Relaxed structures from a DFT study of the asymmetric 54.0° grain boundary (-2 -11 8)/(-4 -1 2) (Σ63) in CsCl-type RuAl

They can include metastable forms and reference structures, such as a clean host or a free molecule. Learned potentials proposed many of the starting structures, and made any amorphous part.

A form of the boundary (135 Al and 135 Ru atoms), relaxed in r2SCAN:
270
Lattice="11.1615 0 0.0106 5.5807 10.9604 0.0065 1.2895 -0.8309 29.8803" pbc="T T T"
Al 0 0 0
Ru 1.591 2.04 0.179
Al 3.173 4.081 0.232
Ru 4.79 6.085 0.233
Al 6.392 8.129 0.372
Ru 5.585 3.26 0.636
Ru 7.968 10.175 0.592
Al 3.966 1.231 0.709
Al 7.183 5.297 0.773
Ru 8.769 7.309 1.049
Ru 6.369 0.378 1.151
Al 7.988 2.416 1.199
Al 10.326 9.348 1.19
Ru 9.564 4.466 1.48
Ru 12.732 8.478 1.622
Al 11.13 6.479 1.666
Al 14.352 10.519 1.669
Ru 10.374 1.607 1.884
Al 11.926 3.66 2.047
Al 15.161 7.715 2.045
Ru 13.524 5.669 2.123
Ru 5.597 9.747 2.241
Al 4.811 4.858 2.45
Al 1.596 0.81 2.476
Ru 3.127 2.86 2.569
Ru 6.386 6.924 2.638
Al 5.597 2.103 2.826
Al 7.983 8.971 2.859
Ru 7.222 4.087 3.005
Ru 3.977 0.03 3.077
Al 8.796 6.098 3.361
Al 11.983 10.034 3.433
Ru 7.969 1.201 3.471
Ru 10.323 8.118 3.543
Al 9.57 3.219 3.72
Ru 14.354 9.25 3.939
Ru 11.171 5.219 4.034
Al 12.67 7.281 4.003
Al 10.363 0.33 4.106
Ru 3.967 6.451 4.276
Ru 11.89 2.408 4.41
Al 5.574 8.535 4.425
Al 13.477 4.432 4.527
Ru 4.808 3.657 4.711
Al 6.408 5.694 4.754
Ru 7.158 10.577 4.834
Ru 5.568 0.869 5.018
Al 3.066 1.697 4.985
Al 7.199 2.902 5.139
Ru 7.89 7.762 5.222
Al 9.554 9.733 5.453
Al 8 -0.094 5.564
Ru 8.809 4.776 5.651
Al 10.357 6.839 5.815
Ru 9.566 1.9 5.979
Al 14.357 7.97 6.04
Ru 11.96 8.916 6.044
Al 4.096 5.253 6.393
Ru 15.999 10.014 6.436
Ru 11.211 3.91 6.483
Ru 12.746 6.066 6.621
Al 5.043 2.614 6.83
Ru 12.048 1.46 6.855
Al 5.795 7.439 6.932
Ru 6.517 4.826 7.103
Al 5.871 0.072 7.206
Al 7.34 9.883 7.325
Ru 2.602 3.626 7.548
Ru 8.305 7.39 7.591
Al 7.631 2.617 7.688
Ru 8.291 0.243 7.934
Al 3.32 1.224 8.182
Al 9.067 5.016 8.164
Ru 9.748 9.766 8.333
Ru 9.975 2.624 8.435
Al 14.682 8.862 8.356
Ru 4.097 6.351 8.471
Al 10.721 7.428 8.599
Al 10.676 0.172 8.78
Ru 11.567 4.992 8.84
Al 4.982 3.973 8.966
Ru 5.793 1.469 9.125
Ru 5.891 8.686 9.065
Al 12.284 2.561 9.385
Al 6.642 6.253 9.37
Al 12.211 9.905 9.477
Ru 13.01 7.422 9.578
Ru 1.835 0.113 9.704
Ru 7.45 3.854 9.789
Al 13.805 4.985 10.047
Al 8.231 8.661 10.058
Al 8.228 1.435 10.161
Ru 9.085 6.283 10.32
Ru 3.444 2.587 10.369
Ru 14.606 9.963 10.482
Al 4.234 0.128 10.684
Al 9.852 3.868 10.712
Al 15.407 7.537 10.751
Ru 10.636 1.415 11.026
Ru 10.631 8.676 10.986
Ru 5.044 5.116 11.095
Al 11.446 6.256 11.295
Al 5.828 2.656 11.416
Al 5.847 9.921 11.383
Ru 12.212 3.834 11.646
Ru 6.624 0.194 11.726
Ru 6.643 7.485 11.674
Al 1.855 1.387 11.989
Al 7.467 5.093 12.02
Al 12.996 8.687 11.974
Ru 13.806 6.284 12.309
Ru 8.234 9.922 12.329
Ru 8.231 2.656 12.371
Al 9.027 7.489 12.639
Al 9.036 0.232 12.704
Al 3.442 3.841 12.653
Ru 4.244 1.4 12.982
Ru 9.843 5.073 12.976
Ru 15.39 8.736 13.014
Al 10.627 2.63 13.304
Al 5.032 6.313 13.349
Al 10.615 9.916 13.298
Ru 11.428 0.198 13.647
Ru 11.419 7.486 13.61
Ru 5.842 3.872 13.661
Al 12.233 5.054 13.932
Al 6.634 1.429 13.989
Al 6.632 8.712 13.952
Ru 13.018 2.618 14.265
Ru 7.431 6.287 14.302
Ru 13.011 9.936 14.282
Al 2.659 0.181 14.601
Al 8.237 3.863 14.626
Al 13.806 7.493 14.611
Ru 3.449 5.066 14.94
Ru 9.025 8.702 14.92
Ru 9.035 1.43 14.959
Al 4.254 2.639 15.268
Al 9.823 6.27 15.253
Al 15.402 9.952 15.278
Ru 5.049 0.197 15.597
Ru 10.629 3.846 15.577
Ru 5.042 7.515 15.615
Al 11.429 1.42 15.927
Al 5.827 5.079 15.947
Al 11.427 8.704 15.891
Ru 12.218 6.261 16.218
Ru 6.632 9.934 16.232
Ru 6.641 2.647 16.269
Al 13.028 3.819 16.53
Al 7.445 0.217 16.581
Al 7.433 7.503 16.576
Ru 2.67 1.397 16.865
Ru 8.217 5.059 16.903
Ru 13.816 8.733 16.897
Al 9.033 2.644 17.24
Al 14.619 6.291 17.226
Al 9.024 9.901 17.175
Ru 9.83 7.477 17.509
Ru 9.826 0.211 17.551
Ru 4.254 3.849 17.571
Al 5.064 1.446 17.905
Al 10.593 5.04 17.859
Al 16.205 8.746 17.891
Ru 11.417 2.648 18.206
Ru 5.848 6.299 18.234
Ru 11.437 9.939 18.153
Al 12.214 0.212 18.496
Al 12.232 7.477 18.463
Al 6.614 3.877 18.584
Ru 13.016 5.017 18.784
Ru 7.429 1.457 18.893
Ru 7.425 8.718 18.853
Al 2.653 2.596 19.128
Al 8.208 6.265 19.167
Al 13.827 10.004 19.195
Ru 3.454 0.17 19.397
Ru 14.616 7.546 19.511
Ru 8.975 3.85 19.559
Al 9.832 8.698 19.718
Al 9.83 1.472 19.821
Al 4.255 5.148 19.832
Ru 10.611 6.279 20.09
Ru 16.225 10.02 20.175
Ru 5.05 2.711 20.302
Al 5.849 0.228 20.402
Al 11.418 3.88 20.509
Al 5.776 7.572 20.494
Ru 12.169 1.447 20.814
Ru 12.267 8.664 20.754
Al 13.078 6.16 20.913
Ru 6.493 5.141 21.039
Al 7.384 9.961 21.1
Al 7.339 2.705 21.28
Ru 13.963 3.781 21.408
Ru 8.086 7.509 21.444
Ru 8.313 0.367 21.546
Al 3.378 1.271 21.523
Al 8.993 5.116 21.716
Al 14.74 8.909 21.697
Ru 9.769 9.889 21.945
Al 10.429 7.516 22.191
Ru 9.756 2.743 22.288
Ru 15.458 6.506 22.331
Al 10.72 0.25 22.554
Al 12.189 10.06 22.673
Ru 11.543 5.307 22.776
Al 12.265 2.694 22.948
Al 13.017 7.519 23.049
Ru 6.013 8.673 23.024
Ru 5.314 4.067 23.259
Ru 2.061 0.119 23.443
Ru 6.85 6.223 23.396
Al 13.964 4.88 23.486
Ru 6.1 1.217 23.835
Al 3.703 2.163 23.84
Ru 8.494 8.232 23.901
Al 7.703 3.294 24.064
Ru 9.252 5.357 24.228
Al 10.06 10.227 24.315
Al 8.506 0.4 24.426
Ru 10.17 2.371 24.657
Al 10.861 7.231 24.741
Al 14.994 8.435 24.894
Ru 12.492 9.263 24.861
Ru 10.902 -0.444 25.045
Al 11.652 4.439 25.125
Ru 13.252 6.475 25.168
Al 4.583 5.701 25.353
Al 12.486 1.598 25.455
Ru 6.17 7.725 25.469
Ru 14.094 3.682 25.604
Ru 6.889 4.913 25.845
Al 7.697 9.802 25.774
Ru 3.706 0.883 25.94
Al 5.39 2.851 25.876
Al 8.491 6.913 26.159
Ru 7.737 2.015 26.336
Al 6.077 0.099 26.446
Ru 10.091 8.932 26.408
Al 9.264 4.034 26.519
Ru 14.083 10.103 26.802
Ru 10.838 6.046 26.874
Al 10.077 1.162 27.02
Al 12.463 8.03 27.053
Ru 11.674 3.209 27.241
Ru 14.933 7.272 27.31
Al 13.25 5.275 27.43
Al 16.464 9.322 27.404
Ru 12.464 0.386 27.638
Al 2.899 2.418 27.834
Ru 4.536 4.464 27.756
Al 6.134 6.473 27.832
Ru 7.687 8.525 27.995
Al 3.708 -0.386 28.21
Al 6.93 3.653 28.213
Ru 5.328 1.655 28.257
Ru 8.496 5.667 28.399
Al 7.734 0.785 28.689
Al 10.073 7.717 28.68
Ru 11.691 9.755 28.728
Ru 9.291 2.824 28.83
Al 10.877 4.836 29.106
Ru 12.475 6.873 29.244
Al 14.094 8.902 29.17
Ru 10.092 -0.042 29.288
Al 11.669 2.004 29.507
Ru 13.27 4.048 29.646
Al 14.888 6.052 29.647
Ru 16.469 8.093 29.7

A form of the boundary (135 Al and 135 Ru atoms), relaxed in r2SCAN:
270
Lattice="11.1615 0 0.0111 5.5807 10.9604 0.009 0.891 -1.2556 29.9632" pbc="T T T"
Al 0 0 0
Ru 1.587 2.048 0.194
Al 3.173 4.084 0.242
Ru 4.807 6.113 0.193
Al 6.394 8.157 0.378
Ru 5.595 3.254 0.604
Ru 7.97 10.179 0.606
Al 3.951 1.231 0.729
Al 7.197 5.291 0.785
Ru 8.774 7.324 1.032
Ru 6.383 0.379 1.101
Al 7.992 2.412 1.231
Al 10.319 9.357 1.217
Ru 9.555 4.448 1.463
Ru 12.749 8.466 1.599
Al 11.123 6.478 1.678
Al 14.354 10.525 1.675
Ru 10.344 1.614 1.915
Al 15.163 7.698 2.049
Al 11.922 3.626 2.112
Ru 13.529 5.661 2.108
Ru 5.573 9.747 2.277
Al 4.842 4.9 2.352
Al 1.549 0.841 2.472
Ru 3.169 2.856 2.6
Ru 6.42 6.929 2.628
Al 5.654 2.085 2.747
Al 7.976 8.968 2.878
Ru 7.207 4.083 3.051
Ru 3.951 0.044 3.156
Al 8.788 6.111 3.307
Al 12.009 10.059 3.311
Ru 7.939 1.185 3.533
Ru 10.359 8.149 3.577
Al 9.55 3.226 3.805
Al 12.701 7.256 3.944
Ru 11.104 5.266 3.988
Ru 14.336 9.231 3.956
Al 10.319 0.35 4.168
Ru 4.01 6.367 4.26
Al 13.429 4.44 4.433
Ru 11.878 2.422 4.502
Al 5.557 8.483 4.462
Ru 4.806 3.629 4.563
Al 6.396 5.705 4.81
Ru 7.108 10.521 4.823
Ru 5.523 0.867 4.923
Al 2.995 1.681 5.031
Al 7.213 2.927 5.228
Ru 7.914 7.727 5.177
Al 9.511 9.677 5.54
Al 7.857 -0.183 5.595
Ru 8.694 4.966 5.682
Al 10.294 6.923 5.853
Al 14.414 7.833 5.993
Ru 9.398 1.831 6.12
Al 11.017 3.987 6.362
Al 4.043 5.066 6.396
Ru 15.864 9.962 6.511
Ru 4.897 2.472 6.74
Ru 5.679 7.362 6.725
Al 11.877 1.148 6.752
Ru 12.112 8.49 6.827
Ru 7.227 9.449 7.098
Al 5.695 -0.021 7.18
Ru 6.413 4.739 7.197
Ru 2.266 3.434 7.371
Al 12.79 6.054 7.525
Ru 8.096 7.137 7.703
Al 7.28 2.322 7.755
Ru 8.109 0.016 7.976
Al 3.302 1.129 8.171
Al 8.822 4.764 8.21
Ru 9.551 9.594 8.323
Al 14.391 8.597 8.363
Ru 9.765 2.43 8.45
Ru 4.051 6.15 8.514
Al 10.51 7.259 8.743
Al 10.441 -0.028 8.902
Al 4.803 3.668 8.937
Ru 11.225 4.75 9.01
Ru 5.688 8.513 9.003
Ru 5.64 1.185 9.261
Al 6.463 6.05 9.442
Al 12.006 9.658 9.444
Al 12.095 2.39 9.451
Ru 1.663 -0.082 9.597
Ru 12.818 7.246 9.742
Ru 7.257 3.632 9.837
Al 13.594 4.799 10.05
Al 8.037 8.471 10.064
Al 8.073 1.23 10.2
Ru 3.236 2.386 10.406
Ru 8.867 6.067 10.367
Ru 14.411 9.74 10.515
Al 4.012 -0.085 10.716
Al 9.641 3.652 10.809
Al 15.198 7.313 10.797
Ru 10.425 8.484 11.038
Ru 10.46 1.214 11.077
Ru 4.831 4.882 11.094
Al 11.226 6.048 11.363
Al 5.662 9.739 11.397
Al 5.635 2.45 11.467
Ru 6.437 -0.028 11.739
Ru 12.033 3.632 11.716
Ru 6.429 7.309 11.683
Al 1.661 1.176 12.019
Al 7.245 4.888 12.067
Al 12.798 8.488 12.055
Ru 8.028 9.719 12.346
Ru 8.034 2.442 12.415
Ru 13.607 6.066 12.371
Al 8.836 0.021 12.746
Al 3.253 3.635 12.694
Al 8.819 7.282 12.671
Ru 4.044 1.193 13.016
Ru 9.636 4.868 13.037
Ru 15.204 8.528 13.051
Al 10.422 9.72 13.332
Al 10.43 2.42 13.361
Al 4.843 6.098 13.363
Ru 11.228 -0.013 13.683
Ru 5.637 3.657 13.703
Ru 11.215 7.284 13.664
Al 6.435 1.209 14.012
Al 12.024 4.844 13.991
Al 6.437 8.508 13.993
Ru 12.821 2.412 14.312
Ru 7.233 6.086 14.327
Ru 12.815 9.729 14.343
Al 2.454 -0.026 14.635
Al 8.037 3.648 14.663
Al 13.612 7.294 14.656
Ru 8.83 1.211 15.012
Ru 3.251 4.857 14.981
Ru 8.833 8.503 14.951
Al 4.051 2.42 15.307
Al 9.626 6.066 15.299
Al 15.209 9.741 15.328
Ru 4.848 -0.015 15.62
Ru 10.43 3.628 15.636
Ru 4.842 7.302 15.65
Al 11.226 1.206 15.97
Al 5.639 4.87 15.972
Al 11.228 8.505 15.951
Ru 6.448 2.43 16.298
Ru 12.026 6.057 16.259
Ru 6.435 9.728 16.279
Al 7.241 -0.006 16.631
Al 12.82 3.617 16.599
Al 7.233 7.294 16.602
Ru 2.459 1.187 16.912
Ru 8.027 4.846 16.926
Ru 13.619 8.521 16.946
Al 8.827 9.693 17.217
Al 8.844 2.432 17.292
Al 14.41 6.079 17.269
Ru 9.629 7.272 17.548
Ru 9.635 -0.005 17.617
Ru 4.056 3.648 17.592
Al 4.865 1.226 17.908
Al 10.418 4.826 17.896
Al 16.002 8.539 17.944
Ru 5.63 6.083 18.246
Ru 11.226 9.742 18.224
Ru 11.234 2.405 18.28
Al 12.028 7.264 18.496
Al 12.001 -0.025 18.565
Al 6.437 3.666 18.6
Ru 7.239 1.23 18.925
Ru 12.832 4.832 18.869
Ru 7.203 8.501 18.885
Al 2.465 2.401 19.166
Al 8.022 6.063 19.154
Al 13.651 9.799 19.247
Ru 3.252 -0.026 19.448
Ru 8.796 3.647 19.596
Ru 14.427 7.328 19.556
Al 9.591 8.485 19.763
Al 9.626 1.243 19.899
Al 4.069 4.916 19.913
Ru 10.407 6.083 20.126
Ru 4.845 2.468 20.221
Ru 16 9.796 20.365
Al 5.657 0.057 20.519
Al 11.2 3.664 20.52
Al 5.568 7.324 20.511
Ru 12.023 8.529 20.702
Ru 11.975 1.202 20.959
Ru 6.438 4.964 20.953
Al 12.86 6.046 21.026
Al 7.222 9.742 21.061
Al 7.153 2.455 21.22
Ru 13.612 3.565 21.449
Ru 7.898 7.284 21.513
Ru 8.113 0.121 21.639
Al 3.272 1.117 21.599
Al 8.841 4.95 21.752
Al 14.361 8.585 21.792
Ru 9.554 9.699 21.987
Al 10.383 7.392 22.208
Ru 9.567 2.578 22.26
Al 4.873 3.66 22.438
Ru 15.397 6.28 22.592
Ru 11.25 4.975 22.765
Al 11.968 9.735 22.783
Ru 10.437 0.265 22.865
Ru 5.551 1.224 23.136
Ru 11.984 2.352 23.238
Ru 12.767 7.242 23.222
Al 5.786 8.566 23.211
Ru 1.799 -0.248 23.452
Al 13.62 4.648 23.566
Al 6.646 5.727 23.601
Ru 8.265 7.884 23.843
Al 3.249 1.882 23.97
Al 7.369 2.791 24.11
Ru 8.969 4.748 24.28
Al 8.152 0.037 24.423
Al 9.806 9.897 24.368
Al 10.45 6.787 24.735
Ru 9.749 1.987 24.786
Al 14.668 8.033 24.932
Ru 12.14 8.847 25.039
Ru 10.555 -0.806 25.14
Al 11.267 4.009 25.153
Ru 12.857 6.085 25.399
Al 12.106 1.232 25.501
Al 4.234 5.274 25.53
Ru 5.785 7.292 25.461
Ru 13.653 3.348 25.703
Al 7.344 9.364 25.795
Ru 3.327 0.483 26.006
Al 4.962 2.458 26.019
Ru 6.559 4.448 25.975
Al 8.113 6.488 26.158
Ru 7.304 1.566 26.386
Ru 9.724 8.529 26.43
Al 5.654 -0.345 26.652
Al 8.875 3.603 26.656
Ru 13.712 9.671 26.807
Ru 10.456 5.631 26.911
Al 9.687 0.746 27.085
Al 12.009 7.63 27.216
Ru 11.243 2.785 27.335
Ru 14.494 6.858 27.363
Al 16.114 8.873 27.491
Al 12.821 4.814 27.61
Ru 12.09 -0.033 27.685
Al 2.5 2.016 27.913
Ru 4.134 4.053 27.855
Al 5.741 6.088 27.851
Ru 7.319 8.101 28.048
Al 3.309 -0.811 28.288
Al 6.54 3.237 28.285
Ru 4.914 1.248 28.364
Ru 8.108 5.267 28.5
Al 7.344 0.358 28.746
Al 9.671 7.302 28.732
Ru 8.889 2.39 28.931
Ru 11.28 9.336 28.862
Al 10.466 4.423 29.178
Al 13.712 8.483 29.234
Ru 9.693 -0.465 29.356
Ru 12.068 6.46 29.359
Al 11.269 1.557 29.585
Al 14.49 5.631 29.721
Ru 12.856 3.601 29.77
Ru 16.076 7.667 29.769
